Relaxed structures: Fm-3m Cu(100) on Pm-3m LiTl(100)

9 cells of Cu(100) on 5 of LiTl(100), with [01-1] along [012]; the film is strained by +1.3% and +1.3% in the plane and −1.9% along its normal. The learned potential PET-MAD placed the film on the substrate, for up to three pairs of terminations. DFT then relaxed up to 6 Å on each side of the interface, with the rest of the substrate held and the rest of the film rigid, and the same atoms of each slab alone.

The interface (Cu63Li20Tl20), relaxed in r2SCAN+rVV10:
103
Lattice="3.4298 6.8595 0 -6.8595 3.4298 0 0 0 38.4" pbc="T T F"
Li -3.439 3.428 7.053
Li -0.009 3.428 7.053
Li -3.439 6.858 7.053
Li -0.01 6.858 7.053
Li 3.42 6.858 7.053
Tl -1.722 1.714 8.52
Tl -5.152 5.144 8.52
Tl -1.722 5.144 8.52
Tl 1.707 5.144 8.52
Tl -1.722 8.574 8.52
Li -0.001 0.002 10.233
Li -3.431 3.432 10.233
Li -0.001 3.432 10.233
Li -3.431 6.862 10.233
Li -0.002 6.862 10.233
Tl -1.715 1.715 11.893
Tl -5.145 5.145 11.893
Tl -1.715 5.145 11.893
Tl 1.715 5.145 11.893
Tl -1.715 8.574 11.893
Li 0 0 13.608
Li -3.43 3.43 13.608
Li 0 3.43 13.608
Li -3.43 6.859 13.608
Li 0 6.859 13.608
Tl -1.73 1.734 15.366
Tl -5.15 5.144 15.38
Tl -1.704 5.129 15.366
Tl 1.727 5.161 15.367
Tl -1.737 8.566 15.365
Li -0.009 6.868 17.048
Li -0.076 3.331 17.179
Li -3.366 3.536 17.178
Li -3.537 6.931 17.17
Li -3.334 10.224 17.185
Tl -1.587 1.312 18.966
Tl 1.299 5.014 18.96
Tl -5.157 5.16 19.045
Tl -1.867 5.566 18.963
Tl -1.311 8.726 18.968
Cu -0.026 6.886 21.104
Cu -0.035 1.216 21.204
Cu -2.358 2.368 21.238
Cu -4.641 3.44 21.203
Cu 1.168 3.47 21.203
Cu -1.115 4.543 21.247
Cu -3.435 5.696 21.201
Cu 2.316 5.794 21.242
Cu -2.368 7.981 21.242
Cu -5.166 5.171 22.94
Cu 0.566 5.189 22.93
Cu -1.721 6.299 22.93
Cu 1.674 7.475 22.929
Cu -0.611 8.584 22.928
Cu -0.583 2.887 22.959
Cu -2.891 4.023 22.958
Cu -4.021 7.447 22.958
Cu -2.886 9.755 22.959
Cu -0.028 1.173 24.672
Cu -2.314 2.312 24.673
Cu -4.599 3.451 24.671
Cu 1.124 3.462 24.671
Cu -1.162 4.601 24.673
Cu -3.447 5.739 24.671
Cu 2.262 5.747 24.673
Cu -0.023 6.887 24.66
Cu -2.308 8.026 24.673
Cu -0.595 2.885 26.408
Cu -2.881 4.028 26.408
Cu -5.168 5.171 26.408
Cu 0.549 5.171 26.408
Cu -1.738 6.315 26.408
Cu -4.025 7.458 26.408
Cu 1.692 7.458 26.408
Cu -0.595 8.601 26.408
Cu -2.881 9.744 26.408
Cu -0.024 1.17 28.127
Cu -2.31 2.313 28.127
Cu -4.596 3.457 28.127
Cu 1.12 3.457 28.127
Cu -1.167 4.6 28.127
Cu -3.453 5.743 28.127
Cu 2.263 5.743 28.127
Cu -0.024 6.886 28.127
Cu -2.31 8.03 28.127
Cu -0.597 2.883 29.875
Cu -2.884 4.026 29.875
Cu -5.17 5.17 29.875
Cu 0.546 5.169 29.875
Cu -1.74 6.313 29.875
Cu -4.027 7.456 29.875
Cu 1.689 7.456 29.875
Cu -0.597 8.599 29.875
Cu -2.884 9.742 29.875
Cu -0.025 1.167 31.56
Cu -2.312 2.311 31.56
Cu -4.598 3.454 31.56
Cu 1.118 3.454 31.56
Cu -1.168 4.597 31.56
Cu -3.455 5.74 31.56
Cu 2.261 5.74 31.56
Cu -0.025 6.883 31.56
Cu -2.312 8.027 31.56

The strained slab of Fm-3m Cu(100) alone (Cu63), relaxed in r2SCAN+rVV10:
63
Lattice="3.4298 6.8595 0 -6.8595 3.4298 0 0 0 24" pbc="T T F"
Cu -0.028 1.177 6.781
Cu -2.315 2.319 6.781
Cu -4.602 3.463 6.781
Cu 1.115 3.462 6.781
Cu -1.171 4.605 6.781
Cu -3.458 5.749 6.781
Cu 2.259 5.749 6.781
Cu -0.028 6.891 6.781
Cu -2.314 8.035 6.781
Cu -0.6 2.891 8.478
Cu -2.886 4.034 8.478
Cu -5.173 5.178 8.478
Cu 0.544 5.177 8.478
Cu -1.743 6.32 8.478
Cu -4.029 7.464 8.478
Cu 1.687 7.464 8.478
Cu -0.6 8.607 8.478
Cu -2.886 9.75 8.478
Cu -0.028 1.176 10.233
Cu -2.315 2.319 10.233
Cu -4.601 3.462 10.233
Cu 1.115 3.463 10.233
Cu -1.171 4.606 10.233
Cu -3.458 5.749 10.233
Cu 2.259 5.749 10.233
Cu -0.028 6.892 10.233
Cu -2.314 8.036 10.233
Cu -0.6 2.891 12.001
Cu -2.886 4.034 12.001
Cu -5.173 5.178 12.001
Cu 0.544 5.178 12.001
Cu -1.743 6.321 12.001
Cu -4.029 7.464 12.001
Cu 1.687 7.464 12.001
Cu -0.6 8.607 12.001
Cu -2.886 9.751 12.001
Cu -0.028 1.176 13.719
Cu -2.315 2.32 13.719
Cu -4.601 3.463 13.719
Cu 1.115 3.463 13.719
Cu -1.171 4.606 13.719
Cu -3.458 5.75 13.719
Cu 2.258 5.749 13.719
Cu -0.028 6.893 13.719
Cu -2.315 8.036 13.719
Cu -0.602 2.889 15.468
Cu -2.888 4.032 15.468
Cu -5.175 5.176 15.468
Cu 0.541 5.176 15.468
Cu -1.745 6.319 15.468
Cu -4.032 7.462 15.468
Cu 1.685 7.462 15.468
Cu -0.602 8.605 15.468
Cu -2.888 9.749 15.468
Cu -0.03 1.173 17.153
Cu -2.317 2.317 17.153
Cu -4.603 3.46 17.153
Cu 1.113 3.46 17.153
Cu -1.173 4.603 17.153
Cu -3.46 5.746 17.153
Cu 2.256 5.746 17.153
Cu -0.03 6.89 17.153
Cu -2.317 8.033 17.153

The interface (Cu63Li20Tl20), relaxed in r2SCAN+rVV10:
103
Lattice="3.4298 6.8595 0 -6.8595 3.4298 0 0 0 38.4" pbc="T T F"
Tl -1.715 1.702 7.296
Tl -5.145 5.132 7.296
Tl -1.715 5.132 7.296
Tl 1.715 5.132 7.296
Tl -1.715 8.561 7.296
Li -3.428 3.425 9.167
Li 0.002 3.425 9.167
Li -3.428 6.855 9.167
Li 0.002 6.855 9.167
Li -3.428 10.285 9.167
Tl -1.719 1.711 10.736
Tl -5.149 5.141 10.736
Tl -1.719 5.141 10.736
Tl 1.71 5.141 10.736
Tl -1.719 8.57 10.736
Li 0 0 12.446
Li -3.43 3.43 12.446
Li 0 3.43 12.446
Li -3.43 6.859 12.446
Li 0 6.859 12.446
Tl -1.715 1.715 14.161
Tl -5.145 5.145 14.161
Tl -1.715 5.145 14.161
Tl 1.715 5.145 14.161
Tl -1.715 8.574 14.161
Li -3.434 3.255 15.789
Li 0.042 3.461 15.84
Li -3.477 7.062 15.888
Li 3.286 6.911 16.021
Li 0.127 6.863 16.099
Tl -1.88 4.995 17.208
Tl -5.09 5.279 17.392
Tl -1.667 8.703 17.605
Tl 2.098 4.702 18.707
Tl -2.33 1.317 18.792
Li -0.377 3.168 18.838
Li -6.689 3.616 19.092
Li -3.502 4.003 19.148
Li -0.216 5.823 19.146
Li -2.572 6.704 19.195
Cu -2.952 8.586 20.948
Cu -0.604 1.748 21.023
Cu 0.506 4.034 21.021
Cu -1.813 5.089 20.994
Cu -4.15 6.24 20.993
Cu 1.634 6.342 20.961
Cu -0.692 7.468 20.981
Cu -2.902 2.812 21.099
Cu -5.203 3.987 21.07
Cu -3.506 4.571 22.745
Cu 2.213 4.589 22.715
Cu -0.085 5.743 22.702
Cu -2.392 6.856 22.681
Cu 3.341 6.852 22.722
Cu -1.239 9.126 22.745
Cu 1.063 2.3 22.761
Cu -1.198 3.437 22.759
Cu 1.067 7.982 22.759
Cu -0.647 1.712 24.467
Cu -2.938 2.859 24.457
Cu -5.229 3.997 24.462
Cu 0.496 4.021 24.463
Cu -1.793 5.156 24.451
Cu -4.078 6.293 24.454
Cu 1.633 6.284 24.462
Cu -0.669 7.425 24.459
Cu -2.94 8.571 24.457
Cu 1.062 2.288 26.202
Cu -1.224 3.432 26.202
Cu -3.511 4.575 26.202
Cu 2.205 4.575 26.202
Cu -0.081 5.718 26.202
Cu -2.368 6.861 26.202
Cu 3.349 6.861 26.202
Cu 1.062 8.005 26.202
Cu -1.224 9.148 26.202
Cu -0.653 1.717 27.921
Cu -2.94 2.86 27.921
Cu -5.226 4.004 27.921
Cu 0.49 4.004 27.921
Cu -1.796 5.147 27.921
Cu -4.083 6.29 27.921
Cu 1.633 6.29 27.921
Cu -0.653 7.433 27.921
Cu -2.94 8.577 27.921
Cu 1.06 2.287 29.669
Cu -1.227 3.43 29.669
Cu -3.513 4.573 29.669
Cu 2.203 4.573 29.669
Cu -0.083 5.716 29.669
Cu -2.37 6.859 29.669
Cu 3.346 6.859 29.669
Cu 1.06 8.003 29.669
Cu -1.227 9.146 29.669
Cu -0.655 1.714 31.355
Cu -2.941 2.857 31.355
Cu -5.228 4 31.355
Cu 0.488 4 31.355
Cu -1.798 5.144 31.355
Cu -4.085 6.287 31.355
Cu 1.632 6.287 31.355
Cu -0.655 7.43 31.355
Cu -2.941 8.573 31.355
